Relaxed point defects in MgV2O6 (Pbcn)

Each is one defect in a periodic cell, named by the atoms that it adds and removes. Nearby atoms may have rearranged, and its site needn't be the most stable one. Unless it was free, the lattice is the bulk crystal's, which may come from another functional.

V in place of one O atom (Mg16O95V33, charge +4, atomic moments summing to 0.9 μB), loosely relaxed in r2SCAN:
144
Lattice="0 5.5703 -9.5997 0 5.5703 9.5997 13.5483 0 0" pbc="T T T"
O 12.421 4.938 -7.697
O 3.396 4.907 -7.648
O 8.121 5.04 -7.431
O 5.639 6.183 -6.832
O 10.129 6.337 -6.723
Mg 13.356 4.402 -5.972
V 4.536 4.58 -5.966
V 8.978 4.552 -5.962
V 11.351 7.306 -5.919
Mg 6.932 7.428 -5.923
V 2.534 7.771 -5.786
O 12.503 6.2 -5.355
O 3.312 3.532 -5.252
O 7.879 3.47 -5.297
O 3.485 6.348 -5.311
O 12.163 3.247 -4.992
O 8.135 6.117 -5.016
O 1.35 7.735 -4.558
O 5.406 5.002 -4.487
O 1.14 4.926 -4.446
O 10.105 4.801 -4.338
O 10.252 7.577 -4.33
O 5.659 7.671 -4.274
V 2.188 3.869 -3.684
Mg 6.816 3.801 -3.59
Mg 13.482 6.541 -3.62
V 4.613 6.576 -3.582
V 11.305 3.803 -3.533
V 8.994 6.585 -3.544
O 3.317 2.091 -2.921
O 7.871 2.138 -2.91
O 12.414 4.901 -2.909
O 7.918 7.692 -2.887
O 3.392 4.837 -2.842
O 3.314 7.615 -2.834
O 12.172 2.235 -2.648
O 8.108 5.035 -2.631
O 12.23 7.799 -2.618
O 1.249 3.401 -2.203
O 5.437 6.129 -2.109
O 1.314 8.923 -2.087
O 5.611 3.477 -1.905
O 10.215 3.543 -1.934
O 1.111 6.219 -1.934
O 10.112 6.33 -1.931
O 5.669 9.023 -1.906
O 10.211 9.123 -1.939
V 2.087 1.893 -1.468
V 2.172 7.306 -1.28
V 4.59 10.103 -1.261
Mg 6.841 1.777 -1.219
V 11.26 1.763 -1.216
V 4.544 4.542 -1.209
V 8.973 4.569 -1.16
Mg 13.445 4.555 -1.186
Mg 6.847 7.344 -1.196
V 11.36 7.333 -1.163
V 8.974 10.123 -1.176
Mg 13.461 10.131 -1.189
O 12.304 0.586 -0.613
O 3.432 0.717 -0.545
O 7.908 3.454 -0.507
O 12.421 6.222 -0.481
O 7.899 9.026 -0.492
O 3.376 9.152 -0.451
O 3.278 3.487 -0.431
O 3.432 6.302 -0.445
O 8.105 0.553 -0.219
O 12.247 3.254 -0.194
O 8.1 6.102 -0.228
O 12.213 8.879 -0.212
O 1.322 7.755 0.232
O 5.393 4.992 0.275
O 5.494 10.622 0.288
O 1.316 2.035 0.393
O 10.118 4.806 0.449
O 10.226 2.012 0.467
O 5.747 2.15 0.504
O 1.106 4.815 0.508
O 10.207 7.591 0.474
O 5.624 7.691 0.468
O 10.107 10.369 0.463
O 1.076 10.528 0.559
V 2.444 0.581 0.85
Mg 13.129 1.125 1.026
V 2.24 3.782 1.14
V 4.526 6.608 1.071
V 8.979 1.024 1.24
Mg 6.853 3.813 1.182
V 11.334 3.813 1.238
V 8.973 6.606 1.241
Mg 13.479 6.563 1.224
V 2.179 9.119 1.233
Mg 6.849 9.356 1.216
V 11.33 9.382 1.243
V 4.935 0.924 1.269
O 3.346 1.866 1.926
O 7.942 2.145 1.929
O 12.425 4.902 1.908
O 3.325 7.596 1.939
O 7.879 7.701 1.903
O 3.402 4.753 1.989
O 12.198 2.299 2.224
O 8.101 5.036 2.158
O 12.216 7.827 2.196
O 5.453 6.151 2.628
O 1.39 3.16 2.684
O 1.282 8.936 2.689
O 5.684 3.505 2.895
O 10.204 3.564 2.853
O 1.136 6.225 2.894
O 10.081 6.322 2.854
O 5.597 9.104 2.876
O 10.21 9.124 2.861
V 4.757 4.74 3.509
Mg 13.515 4.486 3.582
V 8.992 4.569 3.615
V 2.183 7.294 3.632
V 11.328 7.303 3.646
Mg 6.812 7.401 3.597
O 7.922 3.482 4.339
O 12.403 6.181 4.279
O 3.409 3.537 4.428
O 3.442 6.298 4.36
O 8.06 6.123 4.549
O 12.221 3.299 4.579
O 5.474 5.016 5.058
O 1.297 7.786 5.053
O 10.176 7.571 5.246
O 1.154 4.826 5.286
O 10.104 4.816 5.254
O 5.633 7.684 5.274
Mg 6.842 3.795 6.018
V 11.32 3.803 6.023
V 4.575 6.621 5.992
V 8.927 6.593 6.003
Mg 13.434 6.572 5.967
V 2.204 3.818 6.088
O 12.417 4.883 6.683
O 3.452 4.849 6.782
O 8.087 5.034 6.969
O 5.432 6.148 7.466
O 1.05 6.266 7.621
O 10.038 6.338 7.641

V in place of one O atom (Mg16O95V33, charge +6, atomic moments summing to 0.9 μB), loosely relaxed in r2SCAN:
144
Lattice="0 5.5703 -9.5997 0 5.5703 9.5997 13.5483 0 0" pbc="T T T"
O 3.347 4.906 -7.692
O 12.446 5.024 -7.746
O 8.118 5.061 -7.411
O 5.61 6.183 -6.86
O 10.127 6.357 -6.714
Mg 13.291 4.438 -6.006
V 4.565 4.604 -5.96
V 8.981 4.556 -5.951
V 11.337 7.314 -5.887
Mg 6.954 7.408 -5.935
V 2.526 7.752 -5.8
O 3.303 3.525 -5.268
O 7.878 3.458 -5.307
O 12.483 6.2 -5.331
O 3.491 6.331 -5.313
O 12.177 3.257 -4.969
O 8.129 6.106 -5
O 1.359 7.73 -4.563
O 1.141 4.959 -4.484
O 5.413 4.973 -4.489
O 10.103 4.806 -4.324
O 10.239 7.589 -4.315
O 5.654 7.652 -4.28
V 2.188 3.88 -3.793
Mg 6.862 3.8 -3.59
V 4.603 6.575 -3.589
Mg 13.444 6.575 -3.604
V 11.315 3.82 -3.523
V 8.998 6.589 -3.535
O 7.879 2.145 -2.916
O 3.361 4.787 -2.862
O 12.422 4.922 -2.898
O 7.912 7.691 -2.883
O 3.319 2.014 -2.843
O 3.309 7.599 -2.835
O 12.189 2.26 -2.633
O 8.106 5.04 -2.614
O 12.226 7.832 -2.593
O 1.219 3.378 -2.194
O 5.408 6.101 -2.111
O 1.321 8.91 -2.087
O 5.608 3.462 -1.916
O 10.233 3.55 -1.917
O 1.117 6.207 -1.937
O 10.113 6.335 -1.923
O 5.663 8.996 -1.91
O 10.214 9.138 -1.929
V 2.098 2.008 -1.572
V 2.183 7.284 -1.293
V 4.582 10.059 -1.256
Mg 6.898 1.77 -1.216
V 11.257 1.763 -1.223
V 4.552 4.524 -1.226
V 8.978 4.568 -1.155
Mg 13.385 4.555 -1.156
Mg 6.868 7.318 -1.199
V 8.968 10.124 -1.165
Mg 13.435 10.109 -1.211
V 11.347 7.34 -1.147
O 12.316 0.575 -0.652
O 3.425 0.709 -0.494
O 3.264 3.447 -0.453
O 7.918 3.443 -0.508
O 12.419 6.228 -0.472
O 7.894 9.014 -0.501
O 3.407 6.292 -0.434
O 3.387 9.115 -0.447
O 8.109 0.54 -0.2
O 8.098 6.085 -0.209
O 12.218 8.883 -0.193
O 12.286 3.199 -0.127
O 1.317 7.743 0.244
O 1.342 1.984 0.337
O 5.38 4.979 0.268
O 5.494 10.62 0.283
O 10.246 1.999 0.478
O 5.752 2.166 0.493
O 1.114 4.784 0.51
O 10.132 4.802 0.452
O 10.2 7.596 0.47
O 5.615 7.673 0.459
O 10.107 10.375 0.466
O 1.111 10.46 0.493
V 2.382 0.529 0.833
Mg 13.032 1.298 0.967
V 2.245 3.76 1.143
V 4.548 6.587 1.073
V 4.946 0.934 1.221
Mg 6.895 3.834 1.179
V 8.977 6.623 1.249
Mg 13.439 6.588 1.241
V 2.158 9.048 1.246
Mg 6.886 9.382 1.207
V 11.353 9.43 1.249
V 8.989 1.031 1.253
V 11.32 3.834 1.279
O 3.321 1.812 1.904
O 7.941 2.16 1.923
O 12.422 4.937 1.911
O 3.307 7.605 1.941
O 7.874 7.723 1.893
O 3.405 4.738 1.991
O 8.099 5.062 2.18
O 12.229 7.886 2.215
O 12.207 2.358 2.299
O 5.439 6.146 2.629
O 1.387 3.135 2.664
O 1.251 8.948 2.67
O 5.58 9.127 2.849
O 5.678 3.499 2.89
O 10.198 3.588 2.86
O 1.145 6.225 2.901
O 10.089 6.354 2.85
O 10.231 9.164 2.866
V 4.735 4.709 3.496
Mg 13.481 4.474 3.583
V 8.98 4.578 3.638
V 2.209 7.268 3.636
Mg 6.844 7.388 3.583
V 11.329 7.32 3.652
O 7.912 3.476 4.338
O 12.41 6.191 4.266
O 3.402 3.519 4.412
O 3.44 6.274 4.364
O 12.222 3.299 4.619
O 8.06 6.119 4.558
O 5.47 5.003 5.064
O 1.32 7.805 5.065
O 10.183 7.577 5.245
O 1.16 4.832 5.291
O 10.097 4.827 5.263
O 5.629 7.654 5.272
Mg 6.872 3.784 6.029
V 11.32 3.828 6.047
V 4.65 6.532 5.985
V 8.941 6.598 6.005
Mg 13.416 6.597 5.959
V 2.198 3.819 6.087
O 12.431 4.918 6.673
O 3.467 4.83 6.795
O 8.078 5.05 6.984
O 5.453 6.148 7.476
O 1.115 6.296 7.634
O 10.036 6.347 7.639

V in place of one Mg atom (Mg15O96V33, charge +3), loosely relaxed in r2SCAN:
144
Lattice="0 5.5703 -9.5997 0 5.5703 9.5997 13.5483 0 0" pbc="T T T"
O 3.421 4.823 -7.662
O 12.469 4.955 -7.722
O 8.134 5.044 -7.439
O 5.428 6.146 -6.954
O 1.056 6.298 -6.848
O 10.177 6.372 -6.761
V 4.56 4.547 -6.026
V 8.976 4.523 -5.967
Mg 13.533 4.567 -6.001
Mg 6.784 7.347 -5.998
V 2.214 7.377 -6.022
V 11.271 7.328 -5.83
O 7.892 3.44 -5.3
O 3.323 3.547 -5.251
O 12.419 6.236 -5.277
O 3.405 6.339 -5.291
O 8.134 6.124 -5.054
O 12.222 3.335 -5.042
O 5.423 5.015 -4.556
O 1.322 7.79 -4.582
O 10.233 7.56 -4.351
O 10.1 4.791 -4.344
O 1.124 4.919 -4.327
O 5.647 7.666 -4.307
V 2.177 3.817 -3.635
Mg 6.752 3.773 -3.604
V 11.35 3.795 -3.588
V 4.58 6.577 -3.603
Mg 13.545 6.576 -3.584
V 8.938 6.532 -3.54
O 3.316 1.991 -2.856
O 7.901 2.095 -2.899
O 3.418 4.797 -2.851
O 12.41 4.89 -2.892
O 3.323 7.584 -2.864
O 7.899 7.66 -2.885
O 8.098 5.005 -2.663
O 12.214 7.812 -2.65
O 12.225 2.221 -2.623
O 1.328 8.905 -2.164
O 1.32 3.326 -2.139
O 5.431 6.108 -2.141
O 10.106 6.315 -1.95
O 10.226 9.117 -1.955
O 5.611 3.449 -1.908
O 10.208 3.51 -1.925
O 1.122 6.243 -1.902
O 5.658 9.012 -1.905
V 2.279 1.76 -1.379
Mg 6.765 1.777 -1.208
V 11.337 1.802 -1.179
V 4.533 4.526 -1.208
V 8.972 4.543 -1.176
Mg 0.001 4.58 -1.201
V 2.196 7.333 -1.221
Mg 6.768 7.339 -1.178
V 11.34 7.337 -1.183
Mg 0.017 10.138 -1.206
V 4.575 10.095 -1.237
V 8.992 10.116 -1.179
O 7.9 3.46 -0.491
O 12.418 6.261 -0.49
O 7.91 9.042 -0.49
O 3.316 9.134 -0.46
O 12.493 0.726 -0.359
O 3.373 0.804 -0.445
O 3.266 3.491 -0.44
O 3.43 6.328 -0.448
O 8.119 0.577 -0.252
O 12.193 3.374 -0.283
O 8.108 6.113 -0.246
O 12.218 8.928 -0.247
O 5.404 4.998 0.246
O 1.328 7.828 0.245
O 5.417 10.613 0.235
O 1.116 2.091 0.353
O 10.114 4.846 0.437
O 10.212 7.615 0.445
O 5.641 2.115 0.487
O 10.252 2.057 0.481
O 1.127 4.859 0.493
O 5.646 7.694 0.495
O 10.127 10.392 0.456
O 1.082 10.526 0.516
V 4.578 1.03 1.184
V 8.969 1.028 1.209
V 0.001 1.08 1.199
V 2.238 3.831 1.219
Mg 6.776 3.812 1.197
V 11.311 3.83 1.174
Mg -0.001 6.578 1.197
V 4.565 6.612 1.174
V 8.982 6.611 1.218
V 2.185 9.392 1.178
Mg 6.776 9.39 1.197
V 11.367 9.391 1.215
O 3.298 2.06 1.913
O 7.908 2.115 1.907
O 12.421 4.859 1.901
O 3.338 7.616 1.948
O 7.902 7.694 1.9
O 12.432 2.091 2.042
O 3.435 4.847 1.956
O 8.147 4.999 2.149
O 12.22 7.829 2.148
O 5.44 6.111 2.639
O 1.332 8.927 2.64
O 1.355 3.375 2.677
O 10.283 3.49 2.833
O 10.12 6.328 2.842
O 5.65 3.461 2.885
O 1.13 6.263 2.884
O 5.64 9.043 2.884
O 10.233 9.133 2.855
V 4.579 4.545 3.569
V 9.018 4.525 3.604
Mg 0 4.582 3.594
V 2.207 7.339 3.577
Mg 6.781 7.338 3.571
V 11.351 7.332 3.616
O 7.939 3.448 4.302
O 3.34 3.509 4.318
O 12.427 6.243 4.296
O 3.443 6.316 4.343
O 12.231 3.326 4.533
O 8.118 6.107 4.535
O 1.333 7.811 5.044
O 5.451 5.004 5.057
O 10.131 4.796 5.245
O 1.14 4.891 5.285
O 10.226 7.583 5.257
O 5.65 7.659 5.278
V 4.61 6.532 5.932
V 2.201 3.797 5.981
Mg 6.799 3.773 5.999
V 11.375 3.816 6.028
Mg 0.002 6.576 5.979
V 8.969 6.576 5.998
O 3.449 4.792 6.737
O 12.426 4.919 6.72
O 8.128 5.016 6.95
O 5.414 6.125 7.447
O 1.131 6.237 7.671
O 10.144 6.339 7.685

V in place of one Mg atom (Mg15O96V33, charge +2, atomic moments summing to 1 μB), loosely relaxed in r2SCAN:
144
Lattice="0 5.5703 -9.5997 0 5.5703 9.5997 13.5483 0 0" pbc="T T T"
O 3.426 4.817 -7.663
O 12.468 4.958 -7.722
O 8.126 5.028 -7.439
O 5.433 6.127 -6.952
O 1.073 6.309 -6.825
O 10.167 6.359 -6.771
V 4.57 4.545 -6.024
V 8.974 4.523 -5.967
Mg 13.544 4.575 -6.006
Mg 6.778 7.34 -6.002
V 2.214 7.373 -6.02
V 11.304 7.328 -5.889
O 7.894 3.438 -5.295
O 3.325 3.547 -5.252
O 12.427 6.238 -5.291
O 3.41 6.334 -5.275
O 8.132 6.121 -5.059
O 12.226 3.342 -5.049
O 5.431 5.009 -4.554
O 1.326 7.799 -4.561
O 10.243 7.562 -4.368
O 10.103 4.791 -4.347
O 1.127 4.915 -4.326
O 5.646 7.664 -4.309
V 2.181 3.813 -3.63
Mg 6.764 3.777 -3.595
V 11.361 3.796 -3.588
V 8.96 6.544 -3.559
Mg 0.001 6.581 -3.592
V 4.573 6.578 -3.608
O 7.902 2.093 -2.897
O 3.423 4.797 -2.852
O 12.416 4.899 -2.897
O 3.328 7.586 -2.855
O 7.908 7.662 -2.897
O 3.307 1.993 -2.839
O 8.112 5.013 -2.659
O 12.217 7.812 -2.651
O 12.221 2.23 -2.643
O 1.324 8.913 -2.156
O 1.317 3.332 -2.142
O 5.432 6.105 -2.145
O 10.114 6.321 -1.95
O 10.224 9.117 -1.953
O 5.619 3.447 -1.906
O 10.212 3.514 -1.932
O 1.123 6.248 -1.905
O 5.656 9.009 -1.911
V 2.248 1.76 -1.322
Mg 6.771 1.769 -1.204
V 11.333 1.799 -1.183
V 4.541 4.528 -1.21
V 8.981 4.539 -1.17
Mg 0 4.584 -1.204
V 2.199 7.335 -1.219
Mg 6.772 7.335 -1.191
V 11.342 7.34 -1.184
Mg 0.006 10.146 -1.201
V 4.577 10.094 -1.238
V 8.981 10.114 -1.181
O 7.898 3.457 -0.495
O 12.421 6.263 -0.49
O 7.908 9.029 -0.493
O 3.316 9.13 -0.461
O 12.472 0.735 -0.376
O 3.381 0.792 -0.436
O 3.278 3.503 -0.444
O 3.428 6.326 -0.449
O 8.115 0.556 -0.254
O 12.196 3.374 -0.288
O 8.108 6.115 -0.248
O 12.219 8.929 -0.245
O 5.411 4.998 0.247
O 1.327 7.828 0.246
O 5.423 10.599 0.234
O 1.176 2.15 0.35
O 10.113 4.824 0.438
O 10.214 7.611 0.448
O 10.225 2.047 0.463
O 5.643 2.11 0.488
O 1.124 4.879 0.492
O 5.646 7.684 0.489
O 10.123 10.385 0.457
O 1.085 10.526 0.514
V 4.572 1.027 1.184
V 8.975 1.025 1.211
V 0.005 1.067 1.196
V 2.21 3.819 1.206
Mg 6.776 3.801 1.198
V 11.341 3.815 1.19
Mg -0.001 6.585 1.197
V 4.565 6.603 1.178
V 8.982 6.601 1.214
V 2.187 9.395 1.175
Mg 6.776 9.378 1.197
V 11.365 9.394 1.218
O 3.323 2.05 1.929
O 7.905 2.109 1.906
O 12.425 4.878 1.902
O 3.336 7.612 1.945
O 7.903 7.683 1.904
O 12.369 2.153 2.045
O 3.436 4.827 1.956
O 8.141 4.999 2.148
O 12.221 7.83 2.148
O 5.44 6.114 2.641
O 1.331 8.928 2.639
O 1.353 3.375 2.681
O 10.271 3.502 2.838
O 10.122 6.326 2.843
O 5.651 3.458 2.889
O 1.128 6.265 2.884
O 5.642 9.031 2.886
O 10.233 9.129 2.855
V 4.57 4.541 3.566
V 9.011 4.526 3.606
Mg 0 4.584 3.598
V 2.205 7.343 3.578
Mg 6.777 7.336 3.583
V 11.348 7.334 3.614
O 7.931 3.446 4.3
O 3.337 3.514 4.325
O 12.426 6.248 4.299
O 3.437 6.322 4.344
O 12.232 3.333 4.537
O 8.116 6.106 4.538
O 1.332 7.811 5.046
O 5.44 5.011 5.054
O 10.126 4.797 5.245
O 10.221 7.585 5.249
O 1.133 4.9 5.291
O 5.642 7.663 5.289
V 4.59 6.545 5.949
V 2.19 3.797 5.982
Mg 6.788 3.776 5.991
V 11.371 3.811 6.023
V 8.974 6.576 6.001
Mg 13.546 6.582 5.986
O 3.445 4.792 6.74
O 12.422 4.916 6.719
O 8.119 5.01 6.948
O 5.415 6.122 7.453
O 1.122 6.24 7.685
O 10.139 6.334 7.669

One Mg vacancy (Mg31O192V64, charge -2), relaxed in r2SCAN:
287
Lattice="0 -11.1407 -9.5997 0 11.1407 -9.5997 13.5483 0 -9.5997" pbc="T T T"
O 12.354 -0.752 -26.884
Mg 13.547 -0.937 -25.277
V 11.354 1.763 -25.212
O 12.437 0.685 -24.5
O 12.222 -2.22 -24.266
O 8.096 0.553 -24.24
O 12.209 3.343 -24.241
O 10.111 -0.761 -23.542
O 10.208 2.023 -23.53
V 11.356 -1.768 -22.798
V 8.976 1.02 -22.784
V 11.342 3.8 -22.78
O 12.427 -6.247 -22.083
O 12.424 -0.68 -22.093
O 7.902 2.105 -22.08
O 12.418 4.887 -22.084
O 12.221 -3.34 -21.849
O 8.109 -0.56 -21.84
O 12.218 2.224 -21.844
O 5.452 0.553 -21.357
O 10.112 -4.802 -21.138
O 5.655 -2.104 -21.116
O 10.22 -2.025 -21.137
O 10.111 0.755 -21.133
O 10.214 3.539 -21.132
Mg 6.772 -3.78 -20.405
V 11.351 -3.802 -20.379
V 4.577 -1.021 -20.408
V 8.981 -1.024 -20.378
Mg 6.774 1.778 -20.396
V 11.35 1.76 -20.378
V 8.975 4.548 -20.375
V 11.358 7.333 -20.379
O 12.425 -4.894 -19.689
O 3.36 -2.051 -19.66
O 7.907 -2.111 -19.682
O 12.425 0.67 -19.685
O 7.905 3.456 -19.68
O 12.424 6.234 -19.688
O 3.459 0.741 -19.647
O 12.204 -7.786 -19.462
O 12.211 8.892 -19.47
O 8.1 -5.005 -19.448
O 12.221 -2.228 -19.443
O 8.111 0.554 -19.441
O 12.219 3.335 -19.443
O 8.101 6.117 -19.441
O 5.463 -0.566 -18.951
O 10.091 -6.333 -18.735
O 5.655 -3.467 -18.71
O 10.219 -3.548 -18.738
O 1.194 -0.752 -18.713
O 10.114 -0.764 -18.734
O 10.219 2.019 -18.734
O 5.656 2.102 -18.709
O 10.111 4.801 -18.735
O 10.206 7.575 -18.742
V 11.366 -7.354 -17.984
V 4.579 -4.56 -18.028
V 8.976 -4.56 -17.981
V 2.23 -1.788 -18
Mg 6.781 -1.787 -17.991
V 11.351 -1.77 -17.972
V 4.573 1.013 -18.017
V 8.978 1.014 -17.971
Mg 6.771 3.78 -17.997
V 11.349 3.795 -17.974
V 8.969 6.58 -17.97
V 11.319 9.352 -17.998
O 12.422 -6.245 -17.291
O 3.342 -3.565 -17.256
O 7.908 -3.464 -17.285
O 12.425 -0.68 -17.28
O 3.351 2.03 -17.256
O 7.907 2.105 -17.28
O 3.457 4.808 -17.264
O 12.423 4.885 -17.282
O 7.893 7.674 -17.288
O 3.473 -0.755 -17.242
O 12.206 7.766 -17.055
O 12.149 -8.861 -17.03
O 8.086 -6.117 -17.041
O 12.218 -3.345 -17.044
O 8.114 -0.559 -17.042
O 12.219 2.224 -17.04
O 8.106 5.007 -17.042
O 5.446 -5.024 -16.557
O 5.447 6.136 -16.55
O 1.337 -2.249 -16.528
O 5.459 0.552 -16.549
O 1.344 3.355 -16.536
O 10.089 -10.401 -16.35
O 5.642 -7.684 -16.319
O 10.183 -7.578 -16.325
O 10.107 -4.809 -16.335
O 5.657 -2.113 -16.304
O 10.218 -2.025 -16.336
O 10.116 0.757 -16.337
O 5.658 3.458 -16.305
O 10.215 3.54 -16.338
O 10.102 6.321 -16.334
O 10.188 9.089 -16.338
O 1.208 0.63 -16.247
Mg 6.774 -9.363 -15.602
V 4.574 -6.593 -15.622
V 8.959 -6.588 -15.574
Mg 13.54 -6.583 -15.601
V 2.19 -3.807 -15.619
Mg 6.774 -3.791 -15.603
V 11.346 -3.806 -15.575
V 4.576 -1.019 -15.617
V 8.977 -1.019 -15.565
V 2.205 1.754 -15.642
Mg 6.779 1.776 -15.59
V 11.349 1.762 -15.566
V 8.982 4.55 -15.57
V 4.573 4.551 -15.632
V 11.351 7.333 -15.583
Mg 6.775 7.36 -15.594
V 8.972 10.119 -15.59
O 7.885 -7.682 -14.884
O 3.334 -7.601 -14.866
O 12.418 -4.9 -14.885
O 3.445 -4.815 -14.863
O 7.906 -2.116 -14.884
O 12.426 0.674 -14.875
O 7.904 3.462 -14.883
O 12.423 6.245 -14.882
O 3.436 6.339 -14.86
O 7.893 9.037 -14.882
O 3.341 -2.032 -14.849
O 3.476 0.757 -14.843
O 3.35 3.57 -14.844
O 8.099 -5.009 -14.636
O 12.216 -2.237 -14.644
O 8.115 0.548 -14.643
O 12.217 3.342 -14.647
O 8.104 6.128 -14.645
O 5.447 -6.133 -14.157
O 5.447 5.03 -14.158
O 1.336 -3.361 -14.142
O 5.454 -0.556 -14.145
O 1.345 2.234 -14.144
O 5.647 -9.036 -13.918
O 1.129 -6.253 -13.913
O 10.099 -6.332 -13.93
O 10.212 -3.55 -13.939
O 5.65 -3.463 -13.917
O 10.116 -0.765 -13.941
O 1.117 -0.693 -13.92
O 10.212 2.025 -13.946
O 5.657 2.121 -13.905
O 10.11 4.808 -13.94
O 1.12 4.894 -13.915
O 10.217 7.593 -13.935
O 5.646 7.686 -13.91
V 4.571 -10.119 -13.214
Mg 6.774 -7.364 -13.199
V 2.207 -7.34 -13.218
Mg -0.001 -4.576 -13.195
V 4.573 -4.552 -13.23
V 8.975 -4.552 -13.169
V 2.199 -1.768 -13.231
Mg 6.774 -1.784 -13.199
V 11.35 -1.769 -13.168
Mg 0 1.004 -13.224
V 4.57 1.026 -13.242
V 8.977 1.026 -13.156
V 2.193 3.797 -13.23
Mg 6.774 3.803 -13.199
V 11.356 3.797 -13.168
Mg 0.001 6.564 -13.203
V 4.575 6.589 -13.223
V 8.973 6.588 -13.175
Mg 6.774 9.365 -13.199
O 3.34 -9.117 -12.468
O 3.449 -6.332 -12.469
O 3.337 -3.55 -12.46
O 7.898 -3.463 -12.481
O 3.432 -0.764 -12.457
O 12.431 -0.693 -12.478
O 3.337 2.025 -12.452
O 7.891 2.122 -12.493
O 3.438 4.808 -12.459
O 3.331 7.594 -12.463
O 7.903 7.686 -12.488
O 3.438 10.381 -12.456
O 12.212 -3.361 -12.256
O 8.094 -0.555 -12.253
O 12.203 2.234 -12.255
O 8.102 -6.132 -12.242
O 8.102 5.031 -12.24
O 1.339 -7.798 -11.756
O 5.449 -5.01 -11.763
O 1.332 -2.237 -11.755
O 5.433 0.548 -11.755
O 1.331 3.342 -11.751
O 5.443 6.128 -11.753
O 1.327 8.921 -11.732
O 10.072 0.756 -11.555
O 10.198 3.569 -11.555
O 5.663 -7.682 -11.514
O 1.13 -4.9 -11.513
O 10.103 -4.815 -11.535
O 5.642 -2.116 -11.515
O 10.207 -2.032 -11.55
O 1.123 0.675 -11.524
O 5.644 3.462 -11.516
O 1.125 6.246 -11.516
V 2.193 -9.376 -10.785
Mg 0.008 -6.583 -10.797
V 4.59 -6.588 -10.824
V 2.202 -3.806 -10.824
Mg 6.773 -3.791 -10.795
Mg 0.001 -1.005 -10.809
V 4.572 -1.018 -10.834
V 8.972 -1.019 -10.781
V 2.198 1.762 -10.832
Mg 6.769 1.776 -10.809
V 11.343 1.754 -10.757
Mg -0.001 4.564 -10.802
V 4.566 4.55 -10.829
V 8.976 4.551 -10.766
V 2.197 7.334 -10.815
O 12.34 0.63 -10.151
O 3.364 -7.577 -10.072
O 3.441 -4.808 -10.063
O 7.891 -2.113 -10.094
O 3.33 -2.025 -10.063
O 3.432 0.757 -10.061
O 3.333 3.541 -10.06
O 7.89 3.458 -10.093
O 3.446 6.321 -10.064
O 8.089 0.552 -9.849
O 1.398 -8.861 -9.368
O 5.462 -6.117 -9.357
O 1.33 -3.345 -9.354
O 5.435 -0.559 -9.356
O 1.329 2.224 -9.358
O 5.442 5.007 -9.356
O 1.342 7.766 -9.343
O 10.075 -0.755 -9.157
O 1.126 -6.245 -9.108
O 5.641 -3.464 -9.114
O 1.123 -0.679 -9.118
O 10.197 2.029 -9.142
O 5.641 2.105 -9.119
O 1.125 4.885 -9.116
V 2.182 -7.353 -8.413
Mg 0 -4.575 -8.399
V 4.571 -4.559 -8.417
V 2.198 -1.769 -8.427
Mg 6.768 -1.787 -8.407
Mg 0 0.998 -8.399
V 4.57 1.014 -8.427
V 8.975 1.012 -8.382
V 2.2 3.796 -8.425
Mg 6.777 3.78 -8.401
Mg 0 6.559 -8.399
O 3.329 -3.548 -7.661
O 3.434 -0.764 -7.664
O 3.329 2.02 -7.664
O 7.892 2.102 -7.689
O 3.437 4.802 -7.664
O 8.086 -0.566 -7.447
O 1.328 -2.229 -6.955
O 5.437 0.554 -6.957
O 1.329 3.335 -6.956
O 1.123 -4.893 -6.71
O 5.641 -2.111 -6.717
O 1.124 0.671 -6.713
O 1.124 6.234 -6.711
V 2.197 -3.801 -6.019
Mg -0.001 -1.005 -5.99
V 4.568 -1.023 -6.02
V 2.198 1.76 -6.02
Mg 0.001 4.564 -5.996
O 3.327 -2.024 -5.261
O 3.437 0.756 -5.265
O 5.44 -0.561 -4.559
O 1.33 2.224 -4.554
O 1.327 -3.34 -4.549
O 1.125 -0.68 -4.306
V 2.193 -1.767 -3.601
Mg 0 1.004 -3.575
O 1.111 0.685 -1.899
Mg 0.002 -0.937 -1.122
